Relaxed surfaces of SiNaSr3S3 (I-43m)

Miller indices refer to the conventional cell with roughly a = 12.1 Å. A slab's termination, or an adsorbate's site, needn't be the most stable one. Unless it was free, the lattice is the bulk crystal's, which may come from another functional.

A (100) slab (8 Na, 24 S, 8 Si and 24 Sr atoms), relaxed in r2SCAN:
64
Lattice="11.9905 0 0 0 11.9905 0 0 0 25.0821" pbc="T T F"
Na 1.848 1.848 7.785
Na 10.142 10.142 7.785
S 4.584 1.484 7.972
S 7.541 4.449 8.007
Sr 4.48 4.48 7.999
S 1.484 4.584 7.972
S 10.507 7.406 7.972
S 4.449 7.541 8.007
Sr 7.511 7.511 7.999
S 7.406 10.507 7.972
Sr 7.493 1.46 8.196
Sr 10.53 4.497 8.196
Sr 1.46 7.493 8.196
Sr 4.497 10.53 8.196
Si 11.132 0.859 8.811
Si 0.859 11.132 8.811
Si 0.854 0.854 10.535
Si 11.137 11.137 10.535
S 4.398 4.398 10.897
S 7.593 7.593 10.897
Sr 4.415 1.396 10.964
Sr 1.396 4.415 10.964
Sr 7.396 4.594 11.018
Sr 4.594 7.396 11.018
Sr 10.594 7.576 10.964
Sr 7.576 10.594 10.964
S 7.369 1.604 11.114
S 10.386 4.622 11.114
S 1.604 7.369 11.114
S 4.622 10.386 11.114
Na 10.124 1.867 11.439
Na 1.867 10.124 11.439
Na 4.129 4.129 13.643
Na 7.862 7.862 13.643
S 4.391 1.374 13.968
S 1.374 4.391 13.968
S 10.617 7.6 13.968
S 7.6 10.617 13.968
Sr 1.401 1.401 14.064
Sr 7.392 1.581 14.118
Sr 10.41 4.599 14.118
Sr 1.581 7.392 14.118
Sr 4.599 10.41 14.118
Sr 10.589 10.589 14.064
S 10.393 1.597 14.185
S 1.597 10.393 14.185
Si 6.849 5.142 14.547
Si 5.142 6.849 14.547
Si 5.136 5.136 16.271
Si 6.854 6.854 16.271
Sr 4.535 1.498 16.886
Sr 1.498 4.535 16.886
Sr 10.492 7.456 16.886
Sr 7.456 10.492 16.886
S 7.479 1.411 17.111
S 1.546 1.546 17.075
Sr 10.475 1.515 17.083
S 10.579 4.511 17.111
S 1.411 7.479 17.111
S 10.445 10.445 17.075
Sr 1.515 10.475 17.083
S 4.511 10.579 17.111
Na 7.844 4.147 17.297
Na 4.147 7.844 17.297
